Relaxed surfaces of NbWMn4 (P63mc)

Miller indices refer to the conventional cell with roughly a = 4.9 Å, c = 8.0 Å. A slab's termination, or an adsorbate's site, needn't be the most stable one. Unless it was free, the lattice is the bulk crystal's, which may come from another functional.

A (10-10) slab (32 Mn, 8 Nb and 8 W atoms), relaxed in r2SCAN:
48
Lattice="5.0001 0 0 0 7.9253 0 0 0 30.4931" pbc="T T F"
Mn 0 6.06 7.205
Nb 2.5 4.488 7.683
Mn 1.288 1.938 7.973
Mn 3.712 1.938 7.973
W 2.5 7.223 7.952
Mn 0 3.976 8.824
Mn 0 0.028 8.953
Mn 1.238 5.943 9.659
Mn 3.762 5.943 9.659
W 2.5 3.456 10.19
Nb 2.5 0.565 10.285
Mn 0 2.034 10.298
Mn 2.5 5.953 11.646
Nb 0 4.523 11.762
W 0 7.383 11.789
Mn 1.231 1.996 12.346
Mn 3.769 1.996 12.346
Mn 2.5 0.004 13.139
Mn 2.5 3.965 13.113
Mn 1.235 5.958 13.895
Mn 3.765 5.958 13.895
Nb 0 0.561 14.479
W 0 3.424 14.455
Mn 2.5 1.991 14.599
Mn 0 5.954 15.895
Nb 2.5 4.524 16.014
W 2.5 7.387 16.038
Mn 1.265 1.996 16.598
Mn 3.735 1.996 16.598
Mn 0 0.002 17.38
Mn 0 3.966 17.354
Mn 1.269 5.959 18.147
Mn 3.731 5.959 18.147
Nb 2.5 0.56 18.732
W 2.5 3.421 18.704
Mn 0 1.991 18.847
Nb 0 4.528 20.208
Mn 2.5 5.996 20.195
W 0 7.418 20.303
Mn 1.262 1.98 20.834
Mn 3.738 1.98 20.834
Mn 2.5 3.99 21.54
Mn 2.5 0.013 21.669
W 0 3.262 22.54
Mn 1.212 5.9 22.52
Mn 3.788 5.9 22.52
Nb 0 0.525 22.809
Mn 2.5 2.097 23.288

A (0001) slab (32 Mn, 8 Nb and 8 W atoms), relaxed in r2SCAN with the first 16 atoms held:
48
Lattice="5.0001 0 0 0 8.492 0 0 0 29.203" pbc="T T F"
W 0 2.897 12.786
W 2.5 7.143 12.786
Mn 2.5 4.243 13.336
Mn 0 8.489 13.336
Nb 2.5 1.35 13.888
Nb 0 5.596 13.888
Mn 0 1.488 15.315
Mn 1.235 3.487 15.328
Mn 3.765 3.487 15.328
Mn 2.5 5.734 15.315
Mn 1.265 7.733 15.328
Mn 3.735 7.733 15.328
W 2.5 1.349 16.748
W 0 5.595 16.748
Mn 0 0.003 17.298
Mn 2.5 4.249 17.298
Mn 0 1.404 7.358
Mn 1.264 3.465 7.423
Mn 3.736 3.465 7.423
Mn 2.5 5.65 7.358
Mn 1.236 7.711 7.423
Mn 3.764 7.711 7.423
W 2.5 1.342 8.82
W 0 5.588 8.82
Mn 0 0.015 9.402
Mn 2.5 4.261 9.402
Nb 0 2.889 9.909
Nb 2.5 7.135 9.909
Mn 1.265 0.767 11.362
Mn 3.736 0.767 11.362
Mn 2.5 2.771 11.351
Mn 1.236 5.013 11.362
Mn 3.765 5.013 11.362
Mn 0 7.017 11.351
Nb 0 2.875 17.841
Nb 2.5 7.121 17.841
Mn 2.5 2.727 19.18
Mn 0 6.973 19.18
Mn 1.256 0.7 19.349
Mn 3.744 0.7 19.349
Mn 1.244 4.946 19.349
Mn 3.757 4.946 19.349
W 0 2.765 20.565
W 2.5 7.011 20.565
Mn 2.5 3.904 21.425
Mn 0 8.15 21.425
Nb 2.5 1.103 21.512
Nb 0 5.349 21.512

A (10-11) slab (48 Mn, 12 Nb and 12 W atoms), relaxed in r2SCAN with the first 24 atoms held:
72
Lattice="9.3708 0 0 2.668 9.4867 0 0 0 25.6032" pbc="T T F"
Nb 7.171 2.993 11.175
Nb 8.505 7.736 11.175
Mn 7.73 0.296 11.858
Nb 2.486 4.376 11.864
Mn 9.064 5.039 11.858
Nb 3.82 9.12 11.864
Mn 5.37 0.97 12.201
Mn 6.704 5.713 12.201
W 9.59 2.312 12.541
W 10.924 7.055 12.541
Mn 3.029 1.644 12.558
Mn 4.363 6.388 12.558
W 4.905 3.697 13.231
W 6.239 8.44 13.231
Mn 7.044 1.834 13.811
Mn 7.714 4.086 13.774
Mn 8.378 6.577 13.811
Mn 9.048 8.829 13.774
Mn 8.721 0.033 14.097
Mn 10.055 4.777 14.097
Mn 1.711 0.713 14.428
Mn 2.359 2.971 14.378
Mn 3.045 5.457 14.428
Mn 3.693 7.715 14.378
Nb 8.53 0.234 7.798
Nb 9.864 4.977 7.798
Mn 1.166 2.198 7.93
Mn 2.5 6.942 7.93
Nb 3.762 1.518 8.275
Mn 7.989 2.935 8.348
Nb 5.096 6.261 8.275
Mn 9.323 7.678 8.348
Mn 5.672 3.543 8.573
Mn 7.006 8.286 8.573
W 2.873 4.226 8.976
W 4.207 8.969 8.976
W 6.231 0.826 9.523
W 7.565 5.569 9.523
Mn 9.04 1.26 9.975
Mn 10.374 6.003 9.975
Mn 9.702 3.662 10.057
Mn 11.036 8.405 10.057
Mn 1.996 1.923 10.349
Mn 3.33 6.666 10.349
Mn 3.721 0.103 10.608
Mn 4.403 2.605 10.635
Mn 5.055 4.846 10.608
Mn 5.737 7.348 10.635
Nb 4.518 1.121 14.971
Nb 5.852 5.864 14.971
Nb 9.203 2.447 15.577
Nb 10.537 7.191 15.577
Mn 6.371 3.152 15.693
Mn 7.705 7.896 15.693
Mn 4.039 3.865 16.01
Mn 5.373 8.609 16.01
W 6.959 0.393 16.296
W 8.293 5.137 16.296
Mn 1.699 4.484 16.375
Mn 3.033 9.227 16.375
W 2.137 1.92 16.838
W 3.471 6.664 16.838
Mn 4.889 2.178 17.621
Mn 6.223 6.921 17.621
Mn 5.691 4.678 17.712
Mn 7.025 9.421 17.712
Mn 7.417 2.745 17.836
Mn 8.751 7.488 17.836
Mn 9.26 1.062 18.248
Mn 10.594 5.805 18.248
Mn 9.746 3.521 18.294
Mn 11.08 8.264 18.294

A (11-20) slab (48 Mn, 12 Nb and 12 W atoms, net moment 1.9 μB), relaxed in r2SCAN with the first 24 atoms held:
72
Lattice="7.9253 0 0 0 8.492 0 0 0 28.5455" pbc="T T F"
Mn 5.957 0.759 12.39
Mn 1.994 3.487 12.42
Mn 5.957 5.005 12.42
Mn 1.994 7.733 12.39
Mn 3.964 0.003 13.655
Mn 1.981 1.488 13.655
Nb 4.516 2.896 13.655
W 7.377 2.897 13.655
Nb 0.554 5.596 13.655
W 3.414 5.595 13.655
Mn 5.944 7.005 13.655
Mn 0.002 8.489 13.655
Mn 5.957 0.759 14.921
Mn 1.994 3.487 14.89
Mn 5.957 5.005 14.89
Mn 1.994 7.733 14.921
W 3.414 1.349 16.155
Nb 0.554 1.35 16.155
Mn 5.944 2.759 16.155
Mn 0.002 4.243 16.155
Mn 3.964 4.249 16.155
Mn 1.981 5.734 16.155
Nb 4.516 7.142 16.155
W 7.377 7.143 16.155
Mn 6.138 1.26 7.185
Mn 1.974 3.892 7.211
Mn 5.937 4.6 7.211
Mn 2.175 7.232 7.185
Mn 1.899 1.492 8.472
Mn 5.862 7 8.472
Mn 3.97 0.079 8.635
Mn 0.007 8.413 8.635
W 7.388 2.936 8.905
Nb 4.478 2.954 8.862
Nb 0.515 5.538 8.862
W 3.425 5.556 8.905
Mn 5.989 0.752 9.846
Mn 2.026 7.74 9.846
Mn 1.998 3.454 9.852
Mn 5.96 5.038 9.852
Nb 0.553 1.341 11.163
W 3.43 1.373 11.173
Mn 5.922 2.769 11.213
Mn 7.92 4.213 11.215
Mn 3.958 4.279 11.215
Mn 1.96 5.723 11.213
W 7.392 7.119 11.173
Nb 4.516 7.151 11.163
Mn 5.965 0.777 17.397
Mn 2.002 7.715 17.397
Mn 1.989 3.508 17.463
Mn 5.952 4.984 17.463
Mn 3.975 0.01 18.554
Mn 1.944 1.477 18.567
Nb 4.509 2.855 18.649
Nb 0.546 5.637 18.649
Mn 5.907 7.015 18.567
Mn 0.012 8.482 18.554
W 7.385 2.846 18.677
W 3.423 5.646 18.677
Mn 6.006 0.722 19.984
Mn 1.964 3.477 19.989
Mn 5.927 5.015 19.989
Mn 2.044 7.77 19.984
W 3.493 1.329 20.745
W 7.455 7.163 20.745
Nb 0.558 1.229 20.946
Nb 4.521 7.263 20.946
Mn 3.947 4.239 21.214
Mn 7.91 4.253 21.214
Mn 5.935 2.64 21.284
Mn 1.972 5.852 21.284

A (11-22) slab (48 Mn, 12 Nb and 12 W atoms), relaxed in r2SCAN with the first 24 atoms held:
72
Lattice="8.492 0 0 0 9.3708 0 0 0 26.7018" pbc="T T F"
W 5.595 2.449 11.619
W 7.143 7.134 11.619
Mn 0.003 1.983 11.912
Mn 3.487 4.308 11.905
Mn 7.733 4.325 11.931
Mn 4.243 6.669 11.912
Mn 0.759 8.994 11.905
Mn 5.005 9.01 11.931
Nb 2.896 1.516 12.207
Nb 1.35 6.202 12.207
Mn 7.005 0.309 12.969
Mn 5.734 4.994 12.969
W 1.349 3.783 13.733
W 2.897 8.468 13.733
Mn 0.759 0.973 14.046
Mn 5.005 0.957 14.02
Mn 4.249 3.317 14.027
Mn 7.733 5.642 14.02
Mn 3.487 5.659 14.046
Mn 8.489 8.003 14.027
Nb 7.142 2.85 14.321
Nb 5.596 7.536 14.321
Mn 2.759 1.643 15.083
Mn 1.488 6.328 15.083
Mn 3.264 1.536 7.532
Mn 7.798 1.726 7.525
Mn 0.981 6.222 7.532
Mn 4.94 6.412 7.525
Mn 4.106 4.109 7.67
Mn 0.14 8.795 7.67
W 7.222 4.574 7.849
W 5.515 9.259 7.849
Nb 1.268 3.578 8.174
Nb 2.977 8.263 8.173
Mn 5.682 2.374 8.619
Mn 7.056 7.059 8.619
W 1.396 1.134 9.584
W 2.85 5.819 9.584
Mn 4.267 0.694 9.849
Mn 7.708 2.911 9.836
Mn 3.482 2.97 9.787
Mn 8.47 5.379 9.849
Mn 5.03 7.596 9.836
Mn 0.764 7.655 9.787
Nb 7.108 0.214 10.073
Nb 5.63 4.899 10.073
Mn 1.469 3.675 10.873
Mn 2.777 8.36 10.873
W 7.09 0.424 15.881
W 5.648 5.109 15.881
Mn 5.013 2.343 16.145
Mn 0.029 4.64 16.087
Mn 7.725 7.028 16.145
Mn 4.216 9.326 16.087
Mn 0.763 2.307 16.158
Mn 3.483 6.993 16.158
Nb 2.881 4.171 16.432
Nb 1.365 8.856 16.432
Mn 7.028 2.995 17.227
Mn 5.71 7.681 17.227
W 2.974 1.717 17.811
W 1.272 6.403 17.811
Mn 0.03 1.275 18.269
Mn 0.765 3.722 18.318
Mn 4.216 5.961 18.269
Mn 3.481 8.407 18.318
Nb 5.531 0.81 18.357
Mn 4.983 3.601 18.375
Nb 7.207 5.495 18.357
Mn 7.755 8.286 18.375
Mn 2.717 4.334 19.503
Mn 1.529 9.019 19.503

A (10-12) slab (32 Mn, 8 Nb and 8 W atoms, net moment 0.4 μB), relaxed in r2SCAN with the first 19 atoms held:
48
Lattice="5.0001 0 0 0 11.6157 0 0 0 25.9636" pbc="T T F"
Mn 2.5 2.307 10.803
Mn 0 8.11 10.807
Mn 0 10.55 11.237
W 2.5 6.75 11.323
Mn 1.235 4.219 11.743
Mn 3.765 4.219 11.743
Nb 0 1.694 12.129
W 2.5 11.427 12.379
Mn 1.265 8.916 12.78
Mn 3.735 8.916 12.78
Nb 0 6.372 13.184
Mn 2.5 2.567 13.267
Mn 2.5 5.006 13.704
Mn 0 10.818 13.7
Mn 2.5 7.446 14.134
W 0 3.646 14.22
Mn 1.265 1.115 14.64
Mn 3.735 1.115 14.64
Nb 2.5 10.205 15.026
Mn 2.5 8.886 7.271
Nb 0 0.847 7.697
Mn 0 4.941 7.858
Mn 2.5 11.205 7.885
Mn 2.5 2.279 8.184
W 0 9.905 8.584
Mn 1.255 7.297 8.757
Mn 3.745 7.297 8.757
Nb 2.5 4.811 9.376
W 0 2.908 9.598
Mn 1.253 0.439 9.886
Mn 3.748 0.439 9.886
Nb 2.5 9.469 10.239
Mn 0 5.676 10.352
W 0 8.343 15.308
Mn 1.23 5.833 15.669
Mn 3.77 5.833 15.669
Nb 2.5 3.278 15.993
Mn 0 11.088 16.23
Mn 0 1.907 16.609
Mn 2.5 7.764 16.648
W 2.5 0.542 16.98
Mn 0 4.324 17.129
Nb 0 7.133 17.683
Mn 1.266 9.677 17.703
Mn 3.734 9.677 17.703
W 2.5 4.984 17.863
Mn 1.295 2.604 18.605
Mn 3.705 2.604 18.605

A (21-30) slab (64 Mn, 16 Nb and 16 W atoms), relaxed in r2SCAN:
96
Lattice="7.9253 0 0 0 13.1194 0 0 0 27.2871" pbc="T T F"
Mn 2.055 4.21 7.385
Mn 5.878 9.978 7.476
Mn 5.992 3.569 7.634
Nb 0.578 11.194 7.729
Mn 7.871 8.332 7.855
Mn 3.939 8.376 7.898
Mn 2.143 0.78 7.971
Mn 1.954 6.784 7.974
W 3.281 11.183 7.964
Mn 5.946 12.232 8.276
Nb 4.495 5.625 8.738
W 7.443 5.591 8.851
Mn 1.948 9.237 9.012
Nb 0.51 2.823 9.217
W 3.434 2.866 9.277
Mn 5.95 7.962 9.256
Mn 5.934 1.549 9.396
Mn 7.919 0.034 9.55
Mn 4.003 0.039 9.608
Mn 2.006 5.096 9.82
Mn 1.98 11.671 9.916
Mn 5.923 3.706 10.149
Nb 4.489 10.336 10.13
W 7.453 10.381 10.084
Nb 0.546 7.395 10.636
W 3.437 7.387 10.632
Mn 1.986 0.899 10.695
Mn 5.979 12.634 10.939
Mn 5.936 6.118 11.013
Mn 3.959 4.638 11.301
Mn 7.92 4.636 11.274
Mn 1.993 9.781 11.373
Mn 1.976 3.202 11.529
Mn 5.948 8.356 11.652
Nb 4.502 1.859 11.848
W 7.405 1.865 11.825
Mn 1.974 5.614 12.341
Nb 0.548 12.122 12.28
W 3.44 12.111 12.282
Mn 5.954 10.766 12.542
Mn 5.961 4.189 12.654
Mn 0.005 9.316 12.791
Mn 3.96 9.308 12.8
Mn 1.995 1.29 13.068
Mn 1.993 7.863 13.054
Mn 5.954 12.981 13.331
Nb 4.508 6.54 13.412
W 7.38 6.532 13.399
Nb 0.545 3.611 13.875
W 3.417 3.619 13.888
Mn 1.992 10.29 13.956
Mn 5.956 2.288 14.233
Mn 5.958 8.861 14.219
Mn 3.968 0.835 14.496
Mn 7.922 0.843 14.487
Mn 1.999 5.962 14.633
Mn 1.991 12.504 14.744
Mn 5.936 4.537 14.946
Nb 4.511 11.149 15.007
W 7.403 11.159 15.004
Nb 0.539 8.292 15.439
W 3.442 8.286 15.461
Mn 1.985 1.794 15.635
Mn 5.939 6.949 15.757
Mn 5.956 0.37 15.914
Mn 3.957 5.515 16.013
Mn 7.921 5.513 15.986
Mn 1.973 4.033 16.274
Mn 2.016 10.636 16.348
Mn 5.948 9.252 16.591
Nb 4.508 2.756 16.651
W 7.4 2.764 16.655
Mn 1.96 6.445 17.138
Nb 0.526 12.934 17.157
W 3.49 12.89 17.203
Mn 5.942 11.599 17.371
Mn 5.968 5.055 17.467
Mn 0.04 10.111 17.679
Mn 3.956 10.117 17.737
Mn 1.972 8.602 17.891
Mn 1.987 2.189 18.031
W 7.397 7.285 18.009
Nb 4.473 7.328 18.07
Mn 5.91 0.914 18.275
W 3.48 4.56 18.436
Nb 0.533 4.526 18.549
Mn 1.984 11.038 19.011
Mn 5.916 3.367 19.313
Mn 6.105 9.37 19.315
W 7.244 12.087 19.323
Mn 3.908 1.819 19.432
Mn 7.902 1.775 19.389
Nb 4.54 12.077 19.558
Mn 2.029 6.582 19.653
Mn 1.915 0.173 19.811
Mn 6.017 5.941 19.902
